Relaxed structures from a DFT study of one Mn atom on free-standing monolayer 1H-WSe2 with two neighbouring empty Se columns

They can include metastable forms and reference structures, such as a clean host or a free molecule. Learned potentials proposed many of the starting structures, and made any amorphous part.

A slab (MnSe50W27, net moment 1 μB), relaxed in r2SCAN+rVV10:
78
Lattice="14.8463 8.5715 0 -14.8463 8.5715 0 0 0 17" pbc="T T F"
Se 12.609 7.286 6.733
Se 0.754 4.127 6.798
Se -2.434 4.238 6.755
Se 4.073 4.216 6.787
Se -5.775 4.279 6.777
Se 7.428 4.294 6.781
Se -4.13 7.144 6.771
Se -0.826 7.12 6.776
Se 2.458 7.092 6.782
Se 5.782 7.131 6.788
Se -10.89 7.165 6.798
Se -7.477 7.152 6.781
Se 9.165 7.179 6.799
Se -12.628 9.816 6.788
Se -9.15 9.99 6.786
Se -5.782 10.017 6.778
Se -2.454 10.034 6.769
Se 0.828 10.006 6.773
Se 4.112 10.006 6.782
Se 7.452 10.001 6.785
Se 10.838 10.003 6.769
Se -4.056 12.915 6.784
Se 5.742 12.867 6.784
Se -0.733 12.984 6.774
Se 2.403 12.957 6.781
W -2.342 2.32 8.428
W -7.442 5.24 8.439
W -4.114 5.222 8.425
W -0.831 5.192 8.436
W 2.428 5.163 8.44
W 5.752 5.21 8.439
W -9.155 8.095 8.443
W -5.794 8.099 8.432
W -2.472 8.107 8.429
W 0.819 8.084 8.435
W 4.112 8.081 8.44
W 7.461 8.095 8.443
W 10.884 8.135 8.444
W -10.844 10.875 8.44
W 9.125 10.947 8.439
W -7.454 10.953 8.435
W -4.103 10.985 8.431
W -0.796 11.003 8.429
W 2.451 10.986 8.435
W 5.775 10.953 8.442
W -5.734 13.83 8.437
W 4.07 13.837 8.444
W -2.368 13.919 8.425
W 0.833 14.082 8.43
W -0.555 16.551 8.404
W 0.591 2.18 8.466
W -12.654 7.93 8.46
Se 0.758 4.14 10.094
Se -2.456 4.22 10.087
Se 4.076 4.221 10.091
Se -5.769 4.287 10.091
Se 7.431 4.291 10.092
Se -4.128 7.142 10.086
Se -0.832 7.127 10.091
Se 2.456 7.096 10.094
Se 5.78 7.13 10.093
Se -10.877 7.157 10.109
Se -7.468 7.153 10.095
Se 9.164 7.169 10.086
Se -12.595 9.844 10.123
Se -9.143 9.997 10.09
Se -5.778 10.017 10.085
Se -2.453 10.034 10.089
Se 0.823 10.008 10.093
Se 4.106 10.007 10.096
Se 7.453 10.002 10.1
Se 10.855 10.004 10.119
Se -4.05 12.913 10.078
Se 5.746 12.866 10.099
Se -0.735 12.976 10.081
Se 2.391 12.952 10.089
Se -2.197 15.829 10.151
Mn -1.017 1.107 10.267

A slab (MnSe50W27, net moment 1 μB), relaxed in r2SCAN+rVV10:
78
Lattice="14.8463 8.5715 0 -14.8463 8.5715 0 0 0 17" pbc="T T F"
Mn 0.265 15.847 6.716
Se 0.738 4.171 6.821
Se 4.106 4.24 6.83
Se -10.824 7.114 6.839
Se -9.113 10.001 6.835
Se 2.545 12.82 6.819
Se -5.764 4.316 6.873
Se -2.462 4.252 6.857
Se -0.834 7.134 6.874
Se 2.466 7.085 6.875
Se 5.804 7.123 6.874
Se -7.457 7.172 6.876
Se -4.122 7.172 6.874
Se 9.161 7.191 6.891
Se 12.588 7.378 6.878
Se -5.755 10.046 6.879
Se 0.838 10 6.87
Se 4.155 9.96 6.864
Se 7.467 10.001 6.873
Se -2.441 10.059 6.874
Se 10.811 10.066 6.87
Se 5.807 12.839 6.859
Se -7.386 12.875 6.883
Se -4.018 12.961 6.904
Se -0.717 13.008 6.858
Se -12.666 9.798 7.033
W 4.045 2.338 8.427
W 0.414 2.33 8.528
W -2.36 2.362 8.535
W 2.434 5.129 8.507
W -0.836 5.196 8.529
W 5.764 5.211 8.528
W -7.423 5.252 8.53
W -4.117 5.257 8.536
W 9.132 5.286 8.545
W -12.625 7.613 8.534
W -9.162 8.108 8.512
W -5.781 8.127 8.533
W -2.468 8.131 8.534
W 0.824 8.079 8.525
W 4.137 8.057 8.53
W 7.465 8.099 8.538
W 2.513 10.926 8.525
W 5.8 10.934 8.533
W -7.441 10.957 8.529
W -4.082 11.017 8.537
W -0.776 11.024 8.523
W 9.105 10.987 8.539
W 4.146 13.787 8.516
W 1.063 13.89 8.49
W 10.833 8.188 8.553
W -2.341 13.978 8.552
W 13.956 8.701 8.692
Se 4.07 4.184 10.148
Se -9.189 10.004 10.147
Se 0.77 4.128 10.209
Se -2.451 4.247 10.208
Se -5.77 4.322 10.201
Se -10.855 7.133 10.205
Se -0.826 7.132 10.186
Se 2.465 7.066 10.168
Se 5.792 7.115 10.19
Se -7.473 7.182 10.177
Se -4.123 7.175 10.197
Se 9.15 7.194 10.198
Se -5.765 10.043 10.188
Se 0.839 10.004 10.18
Se 4.146 9.964 10.197
Se 7.46 10.003 10.202
Se -2.428 10.065 10.19
Se 10.814 10.069 10.212
Se 5.794 12.849 10.195
Se -7.402 12.868 10.184
Se -4.017 12.95 10.186
Se 2.526 12.855 10.213
Se -0.667 13.014 10.167
Se 12.545 7.34 10.275
Se -13.804 9.113 10.284

A slab (MnSe50W27, net moment 1 μB), relaxed in r2SCAN+rVV10:
78
Lattice="14.8463 8.5715 0 -14.8463 8.5715 0 0 0 17" pbc="T T F"
Mn -1.013 1.11 6.732
Se -2.195 15.829 6.849
Se 0.76 4.139 6.907
Se -2.453 4.22 6.913
Se 4.078 4.221 6.909
Se -5.767 4.287 6.908
Se 7.433 4.292 6.908
Se -4.125 7.142 6.914
Se -0.83 7.127 6.909
Se 2.458 7.096 6.905
Se 5.782 7.13 6.907
Se -10.875 7.157 6.891
Se -7.465 7.153 6.904
Se 9.166 7.17 6.914
Se -12.593 9.844 6.877
Se -9.141 9.997 6.909
Se -5.775 10.017 6.914
Se -2.451 10.034 6.911
Se 0.825 10.008 6.907
Se 4.108 10.007 6.904
Se 7.455 10.002 6.9
Se 10.857 10.005 6.881
Se -4.048 12.913 6.922
Se 5.748 12.866 6.9
Se -0.733 12.976 6.919
Se 2.393 12.953 6.911
W 0.594 2.181 8.535
W -12.652 7.931 8.54
W -2.34 2.32 8.572
W -7.44 5.24 8.561
W -4.112 5.222 8.575
W -0.829 5.192 8.564
W 2.43 5.163 8.56
W 5.754 5.21 8.561
W -9.152 8.095 8.556
W -5.792 8.099 8.567
W -2.47 8.107 8.571
W 0.821 8.084 8.565
W 4.114 8.081 8.56
W 7.463 8.096 8.557
W 10.885 8.135 8.556
W -10.842 10.874 8.56
W 9.127 10.947 8.561
W -7.452 10.953 8.565
W -4.101 10.985 8.569
W -0.794 11.004 8.57
W 2.453 10.986 8.565
W 5.777 10.953 8.558
W -5.732 13.83 8.563
W 4.072 13.837 8.555
W -2.366 13.919 8.575
W 0.835 14.082 8.57
W -0.554 16.552 8.596
Se 0.756 4.128 10.203
Se -2.432 4.239 10.246
Se 4.075 4.216 10.213
Se -5.773 4.279 10.223
Se 7.43 4.294 10.219
Se -4.128 7.145 10.229
Se -0.823 7.121 10.224
Se 2.46 7.092 10.217
Se 5.784 7.132 10.211
Se -10.888 7.165 10.202
Se -7.475 7.152 10.219
Se 9.167 7.179 10.2
Se -12.626 9.816 10.213
Se -9.147 9.99 10.213
Se -5.78 10.018 10.221
Se -2.452 10.034 10.231
Se 0.83 10.006 10.227
Se 4.114 10.006 10.218
Se 7.454 10.001 10.215
Se 10.84 10.003 10.232
Se -4.054 12.915 10.216
Se 5.745 12.867 10.216
Se -0.73 12.984 10.226
Se 2.405 12.957 10.219
Se 12.611 7.286 10.268

A slab (MnSe50W27, net moment 3 μB), relaxed in r2SCAN+rVV10:
78
Lattice="14.8463 8.5715 0 -14.8463 8.5715 0 0 0 17" pbc="T T F"
Se -0.754 12.93 6.748
Se -2.243 15.789 6.699
Se 2.127 1.267 6.808
Se 0.753 4.189 6.768
Se 4.065 4.215 6.787
Se -5.768 4.276 6.78
Se -2.436 4.259 6.757
Se 7.417 4.292 6.773
Se 2.469 7.113 6.766
Se 5.794 7.137 6.778
Se -10.91 7.177 6.804
Se -7.493 7.152 6.779
Se -4.145 7.152 6.763
Se -0.832 7.153 6.76
Se 9.18 7.183 6.785
Se -9.189 9.989 6.793
Se -5.809 10.013 6.773
Se -2.473 10.026 6.754
Se 0.837 10.006 6.757
Se 4.13 10.011 6.771
Se 7.484 10.007 6.78
Se 10.927 10.023 6.791
Se -4.082 12.89 6.76
Se 2.408 12.941 6.766
Se 5.741 12.873 6.784
W -0.469 16.377 8.331
W 3.962 2.309 8.447
W -2.218 2.411 8.434
W -7.442 5.241 8.437
W -4.116 5.242 8.426
W -0.829 5.242 8.432
W 2.427 5.195 8.431
W 5.75 5.217 8.431
W -9.171 8.092 8.447
W -5.809 8.099 8.428
W -2.485 8.115 8.421
W 0.823 8.096 8.422
W 4.124 8.09 8.428
W 7.478 8.098 8.433
W 10.914 8.113 8.424
W 9.16 10.943 8.438
W -7.478 10.953 8.431
W -4.122 10.978 8.42
W -0.805 10.976 8.413
W 2.463 10.981 8.424
W 5.792 10.954 8.435
W -5.735 13.827 8.423
W 4.056 13.838 8.441
W -2.395 13.868 8.402
W 0.793 14.006 8.415
W 0.483 2.342 8.452
W -12.678 7.947 8.466
Se 2.174 1.299 10.123
Se 0.761 4.22 10.103
Se 4.07 4.234 10.082
Se -5.763 4.282 10.088
Se -2.446 4.273 10.095
Se 7.426 4.297 10.082
Se 2.465 7.12 10.086
Se 5.792 7.137 10.082
Se -10.888 7.156 10.111
Se -7.477 7.152 10.096
Se -4.139 7.155 10.086
Se -0.834 7.163 10.089
Se 9.187 7.173 10.069
Se -9.173 9.999 10.088
Se -5.799 10.018 10.079
Se -2.468 10.03 10.08
Se 0.83 10.009 10.081
Se 4.122 10.01 10.086
Se 7.479 10.002 10.091
Se 10.93 10.007 10.09
Se -4.07 12.896 10.072
Se -0.758 12.925 10.071
Se 2.393 12.933 10.088
Se 5.742 12.867 10.092
Se -2.177 15.778 10.107
Mn -0.871 0.887 10.301
